Relaxed crystal structures

Zn2S3 (P-6m2), relaxed in r2SCAN+rVV10:
{"group": "P-6m2", "cell": {"a": 3.708, "c": 7.401}, "sites": [["Zn", "2g", 0, 0, 0.2015], ["S", "1c", "1/3", "2/3", 0], ["S", "2i", "2/3", "1/3", 0.3581]]}

Zn2S3 (Pna21), relaxed in r2SCAN+rVV10:
{"group": "Pna2_1", "cell": {"a": 6.621, "b": 9.09, "c": 6.553}, "sites": [["Zn", "4a", 0.4433, 0.1777, 0.9], ["Zn", "4a", 0.0497, 0.0908, 0.3586], ["S", "4a", 0.1137, 0.1133, 0.0108], ["S", "4a", 0.5511, 0.1923, 0.5547], ["S", "4a", 0.3562, 0.0156, 0.5134]]}

Zn2S3 (C2221), relaxed in r2SCAN+rVV10:
{"group": "C222_1", "cell": {"a": 5.324, "b": 30.324, "c": 5.322}, "sites": [["S", "4a", 0.7539, 0, 0], ["Zn", "4b", 0, 0.0458, 0.25], ["Zn", "4b", 0, 0.4564, 0.25], ["S", "8c", 0.2545, 0.0895, -0.0038], ["Zn", "4b", 0, 0.6344, 0.25], ["Zn", "4b", 0, 0.8658, 0.25], ["S", "8c", 0.7641, 0.1785, 0.0138], ["S", "4b", 0, 0.2144, 0.25]]}

Zn2S3 (P21), relaxed in r2SCAN+rVV10:
{"group": "P2_1", "cell": {"a": 5.368, "b": 5.352, "c": 57.235, "beta": 90.38}, "sites": [["S", "2a", 0.75, 0.004, 0], ["Zn", "2a", 0.0017, 0.254, 0.0235], ["Zn", "2a", 0.5017, 0.754, 0.0235], ["S", "2a", 0.2533, 0.004, 0.047], ["S", "2a", 0.7533, 0.504, 0.047], ["Zn", "2a", 0.505, 0.254, 0.0705], ["Zn", "2a", 0.005, 0.754, 0.0705], ["S", "2a", 0.7567, 0.004, 0.094], ["S", "2a", 0.2567, 0.504, 0.094], ["Zn", "2a", 0.0084, 0.254, 0.1175], ["Zn", "2a", 0.5084, 0.754, 0.1175], ["S", "2a", 0.2601, 0.004, 0.141], ["S", "2a", 0.76, 0.504, 0.141], ["Zn", "2a", 0.5117, 0.254, 0.1644], ["Zn", "2a", 0.0117, 0.754, 0.1644], ["S", "2a", 0.7635, 0.0042, 0.1879], ["S", "2a", 0.2632, 0.5039, 0.1879], ["Zn", "2a", 0.0151, 0.254, 0.2115], ["Zn", "2a", 0.515, 0.754, 0.2114], ["S", "2a", 0.2671, 0.0037, 0.2349], ["S", "2a", 0.7664, 0.5043, 0.2349], ["Zn", "2a", 0.5186, 0.2539, 0.2584], ["Zn", "2a", 0.0182, 0.7541, 0.2584], ["S", "2a", 0.772, 0.0059, 0.2819], ["S", "2a", 0.2681, 0.5021, 0.2819], ["Zn", "2a", 0.0223, 0.254, 0.306], ["Zn", "2a", 0.5212, 0.754, 0.3048], ["S", "2a", 0.2779, 0, 0.329], ["S", "2a", 0.769, 0.5081, 0.3289], ["Zn", "2a", 0.5266, 0.2536, 0.3526], ["Zn", "2a", 0.0234, 0.755, 0.3524], ["S", "2a", 0.7923, 0.019, 0.3759], ["S", "2a", 0.2616, 0.4901, 0.3754], ["S", "2a", 0.0319, 0.2544, 0.3946], ["S", "2a", 0.6288, 0.2923, 0.4387], ["S", "2a", 0.208, 0.7212, 0.4348], ["S", "2a", 0.5875, 0.6686, 0.4318], ["S", "2a", 0.1928, 0.3199, 0.4774], ["S", "2a", 0.5723, 0.2677, 0.4743], ["S", "2a", 0.1472, 0.6957, 0.4703]]}

Zn2S3 (P21), relaxed in r2SCAN+rVV10:
{"group": "P2_1", "cell": {"a": 7.574, "b": 5.36, "c": 42.278, "beta": 94.98}, "sites": [["Zn", "2a", 0.8859, -0.0016, 0.0226], ["Zn", "2a", 0.386, -0.0016, 0.0226], ["S", "2a", 0.1359, 0.2491, 0.0226], ["S", "2a", 0.6359, 0.2492, 0.0225], ["Zn", "2a", 0.1578, 0.4985, 0.0677], ["Zn", "2a", 0.6577, 0.4984, 0.0676], ["S", "2a", 0.4078, 0.7493, 0.0678], ["S", "2a", 0.9078, 0.7491, 0.0677], ["Zn", "2a", 0.9296, -0.0015, 0.1128], ["Zn", "2a", 0.4297, -0.0018, 0.113], ["S", "2a", 0.1797, 0.2491, 0.1128], ["S", "2a", 0.6795, 0.2491, 0.1128], ["Zn", "2a", 0.2015, 0.4985, 0.1578], ["Zn", "2a", 0.7013, 0.4988, 0.1578], ["S", "2a", 0.4515, 0.7495, 0.1582], ["S", "2a", 0.9515, 0.7491, 0.1579], ["Zn", "2a", 0.9734, -0.0024, 0.2032], ["Zn", "2a", 0.4735, -0.0023, 0.2036], ["S", "2a", 0.2233, 0.2488, 0.2029], ["S", "2a", 0.7232, 0.2485, 0.2029], ["Zn", "2a", 0.2459, 0.5, 0.2477], ["Zn", "2a", 0.744, 0.4975, 0.2477], ["S", "2a", 0.496, 0.7517, 0.249], ["S", "2a", 0.9948, 0.7494, 0.2483], ["Zn", "2a", 1.0193, -0.0007, 0.2939], ["Zn", "2a", 0.5159, -0.009, 0.296], ["S", "2a", 0.2684, 0.2493, 0.2928], ["S", "2a", 0.7653, 0.2459, 0.2931], ["Zn", "2a", 0.2856, 0.5377, 0.333], ["Zn", "2a", 0.7841, 0.5608, 0.3291], ["S", "2a", 0.5406, 0.7619, 0.3426], ["S", "2a", 1.0402, 0.7688, 0.3399], ["S", "2a", 0.3606, 1.2147, 0.4848], ["S", "2a", 0.5258, 0.2076, 0.4484], ["S", "2a", 0.4326, 0.4449, 0.4131], ["S", "2a", 0.2679, 0.2363, 0.3815], ["S", "2a", 0.0065, 0.297, 0.3922], ["S", "2a", 0.9339, -0.0302, 0.4123], ["S", "2a", 0.9551, 1.0208, 0.4608], ["S", "2a", 0.2008, 0.9049, 0.4793]]}

Zn2S3 (I41/amd), relaxed in r2SCAN+rVV10:
{"group": "I4_1/amd", "origin": 1, "cell": {"a": 7.585, "c": 58.222}, "sites": [["S", "16g", 0.2544, 0.2544, 0], ["Zn", "16h", 0, 0.2524, 0.978], ["Zn", "16h", 0, 0.7525, 0.4759], ["S", "8e", 0, 0, 0.0443], ["S", "8e", 0, 0, 0.5481], ["S", "8e", 0, 0, 0.7974], ["S", "8e", 0, 0, 0.295], ["Zn", "16h", 0, 0.2391, 0.0691], ["Zn", "16h", 0, 0.7393, 0.5696], ["S", "32i", 0.249, 0.2306, 0.092], ["S", "16h", 0, 0.2487, 0.8885]]}

Zn2S3 (I212121), relaxed in r2SCAN+rVV10:
{"group": "I2_12_12_1", "cell": {"a": 6.924, "b": 5.48, "c": 10.979}, "sites": [["Zn", "4a", 0.1722, 0, 0.25], ["Zn", "4b", 0.25, 0.559, 0], ["S", "4c", 0, 0.25, 0.3911], ["S", "8d", 0.6451, 0.2197, 0.1446]]}

Zn2S3 (P21), relaxed in r2SCAN+rVV10:
{"group": "P2_1", "cell": {"a": 5.36, "b": 5.329, "c": 58.645, "beta": 91.59}, "sites": [["S", "2a", 0.75, -0.0045, 0], ["Zn", "2a", 0.007, 0.2455, 0.023], ["Zn", "2a", 0.507, 0.7455, 0.023], ["S", "2a", 0.264, -0.0045, 0.046], ["S", "2a", 0.764, 0.4955, 0.046], ["Zn", "2a", 0.521, 0.2455, 0.069], ["Zn", "2a", 0.021, 0.7455, 0.069], ["S", "2a", 0.778, -0.0045, 0.0921], ["S", "2a", 0.2779, 0.4955, 0.0921], ["Zn", "2a", 0.0349, 0.2455, 0.1151], ["Zn", "2a", 0.5349, 0.7455, 0.1151], ["S", "2a", 0.2919, -0.0045, 0.1381], ["S", "2a", 0.7919, 0.4955, 0.1381], ["Zn", "2a", 0.5489, 0.2455, 0.1611], ["Zn", "2a", 0.0489, 0.7455, 0.1611], ["S", "2a", 0.806, -0.0043, 0.1841], ["S", "2a", 0.3057, 0.4954, 0.1841], ["Zn", "2a", 0.0628, 0.2456, 0.2072], ["Zn", "2a", 0.5629, 0.7454, 0.2071], ["S", "2a", 0.3202, -0.0048, 0.2301], ["S", "2a", 0.8195, 0.4959, 0.2302], ["Zn", "2a", 0.5769, 0.2452, 0.2532], ["Zn", "2a", 0.0768, 0.7459, 0.2532], ["S", "2a", 0.8358, -0.0025, 0.2762], ["S", "2a", 0.3318, 0.4935, 0.2762], ["Zn", "2a", 0.0906, 0.2466, 0.2998], ["Zn", "2a", 0.5908, 0.7446, 0.2986], ["S", "2a", 0.3522, -0.0085, 0.3221], ["S", "2a", 0.8434, 0.5, 0.3224], ["Zn", "2a", 0.6068, 0.2415, 0.3454], ["Zn", "2a", 0.1064, 0.747, 0.3453], ["S", "2a", 0.8777, 0.0089, 0.3684], ["S", "2a", 0.3479, 0.4798, 0.3677], ["S", "2a", 0.1133, 0.2544, 0.3865], ["S", "2a", 0.3589, 0.815, 0.4226], ["S", "2a", 0.6546, 1.0503, 0.4281], ["S", "2a", 0.6065, 0.3164, 0.4536], ["S", "2a", 0.308, 0.5473, 0.4479], ["S", "2a", -0.1827, 0.8071, 0.4906], ["S", "2a", 0.1158, 1.0289, 0.4846]]}

Zn2S3 (P21), relaxed in r2SCAN+rVV10:
{"group": "P2_1", "cell": {"a": 3.835, "b": 5.348, "c": 78.611, "beta": 89.53}, "sites": [["Zn", "2a", 0.748, 0.0026, 0.0121], ["S", "2a", 0.248, 0.2506, 0.0121], ["Zn", "2a", 0.2439, 0.5026, 0.0362], ["S", "2a", 0.7439, 0.7506, 0.0362], ["Zn", "2a", 0.7399, 0.0026, 0.0603], ["S", "2a", 0.2399, 0.2506, 0.0603], ["Zn", "2a", 0.2358, 0.5026, 0.0844], ["S", "2a", 0.7358, 0.7506, 0.0844], ["Zn", "2a", 0.7318, 0.0026, 0.1085], ["S", "2a", 0.2318, 0.2506, 0.1085], ["Zn", "2a", 0.2277, 0.5026, 0.1327], ["S", "2a", 0.7277, 0.7506, 0.1327], ["Zn", "2a", 0.7237, 0.0026, 0.1568], ["S", "2a", 0.2237, 0.2506, 0.1568], ["Zn", "2a", 0.2196, 0.5026, 0.1809], ["S", "2a", 0.7196, 0.7506, 0.1809], ["Zn", "2a", 0.7156, 0.0026, 0.205], ["S", "2a", 0.2156, 0.2505, 0.205], ["Zn", "2a", 0.2116, 0.5027, 0.2291], ["S", "2a", 0.7116, 0.7506, 0.2292], ["Zn", "2a", 0.7076, 0.0026, 0.2533], ["S", "2a", 0.2076, 0.2505, 0.2533], ["Zn", "2a", 0.2036, 0.5028, 0.2774], ["S", "2a", 0.7036, 0.7507, 0.2774], ["Zn", "2a", 0.6996, 0.002, 0.3016], ["S", "2a", 0.1996, 0.2502, 0.3015], ["Zn", "2a", 0.1956, 0.5027, 0.3255], ["S", "2a", 0.6956, 0.7518, 0.3258], ["Zn", "2a", 0.6911, 1, 0.3504], ["S", "2a", 0.1913, 0.2493, 0.3497], ["Zn", "2a", 0.1878, 0.5579, 0.3698], ["S", "2a", 0.6873, 0.7677, 0.375], ["S", "2a", 0.0988, 0.0029, 0.4114], ["S", "2a", 0.4057, 0.2891, 0.4006], ["S", "2a", 0.637, 0.5059, 0.4185], ["S", "2a", 0.3348, 0.7935, 0.4293], ["S", "2a", 0.8275, 0.1606, 0.4575], ["S", "2a", 1.1285, 0.45, 0.4681], ["S", "2a", 0.8838, 0.6593, 0.486], ["S", "2a", 0.5865, 0.9502, 0.4754]]}

Zn2S3 (Pmn21), relaxed in r2SCAN+rVV10:
{"group": "Pmn2_1", "cell": {"a": 3.791, "b": 39.249, "c": 5.406}, "sites": [["Zn", "2a", 0, 0.0241, 0], ["Zn", "2a", 0, 0.1206, 0.0001], ["Zn", "2a", 0, 0.2173, 0.0007], ["Zn", "2a", 0, 0.3151, 0.0038], ["Zn", "2a", 0, 0.6457, 0.9546], ["Zn", "2a", 0, 0.7354, 0.9995], ["Zn", "2a", 0, 0.8314, 0.9998], ["Zn", "2a", 0, 0.9277, 1], ["S", "2a", 0, 0.0724, 0.2502], ["S", "2a", 0, 0.1689, 0.2501], ["S", "2a", 0, 0.2656, 0.249], ["S", "2a", 0, 0.3643, 0.2361], ["S", "2a", 0, 0.4452, 0.0035], ["S", "2a", 0, 0.4775, 0.7448], ["S", "2a", 0, 0.5585, 0.007], ["S", "2a", 0, 0.5911, 0.2661], ["S", "2a", 0, 0.6871, 0.2522], ["S", "2a", 0, 0.7832, 0.2508], ["S", "2a", 0, 0.8795, 0.2504], ["S", "2a", 0, 0.9759, 0.2503]]}

Zn2S3 (Pmn21), relaxed in r2SCAN+rVV10:
{"group": "Pmn2_1", "cell": {"a": 3.794, "b": 78.583, "c": 5.397}, "sites": [["Zn", "2a", 0, 0.012, -0.0035], ["Zn", "2a", 0, 0.0602, -0.0035], ["Zn", "2a", 0, 0.1084, -0.0035], ["Zn", "2a", 0, 0.1566, -0.0036], ["Zn", "2a", 0, 0.2048, -0.0036], ["Zn", "2a", 0, 0.253, -0.0036], ["Zn", "2a", 0, 0.3013, -0.003], ["Zn", "2a", 0, 0.3502, 0], ["Zn", "2a", 0, 0.9639, -0.0035], ["Zn", "2a", 0, 0.9157, -0.0035], ["Zn", "2a", 0, 0.8675, -0.0036], ["Zn", "2a", 0, 0.8193, -0.0036], ["Zn", "2a", 0, 0.7711, -0.0037], ["Zn", "2a", 0, 0.723, -0.0039], ["Zn", "2a", 0, 0.675, 0.9958], ["Zn", "2a", 0, 0.6301, 0.9512], ["S", "2a", 0, 0.0361, 0.2468], ["S", "2a", 0, 0.0843, 0.2468], ["S", "2a", 0, 0.1325, 0.2468], ["S", "2a", 0, 0.1807, 0.2468], ["S", "2a", 0, 0.2289, 0.2467], ["S", "2a", 0, 0.2771, 0.2466], ["S", "2a", 0, 0.3255, 0.2454], ["S", "2a", 0, 0.3748, 0.2323], ["S", "2a", 0, 0.988, 0.2468], ["S", "2a", 0, 0.9398, 0.2468], ["S", "2a", 0, 0.8916, 0.2468], ["S", "2a", 0, 0.8434, 0.2468], ["S", "2a", 0, 0.7952, 0.2468], ["S", "2a", 0, 0.747, 0.2468], ["S", "2a", 0, 0.6989, 0.2472], ["S", "2a", 0, 0.6509, 0.2485], ["S", "2a", 0, 0.4145, 0.0047], ["S", "2a", 0, 0.4313, 0.755], ["S", "2a", 0, 0.4746, 0.033], ["S", "2a", 0, 0.4883, 0.3208], ["S", "2a", 0, 0.5322, 0.0214], ["S", "2a", 0, 0.5458, 0.7327], ["S", "2a", 0, 0.586, 0.0067], ["S", "2a", 0, 0.6029, 0.2586]]}
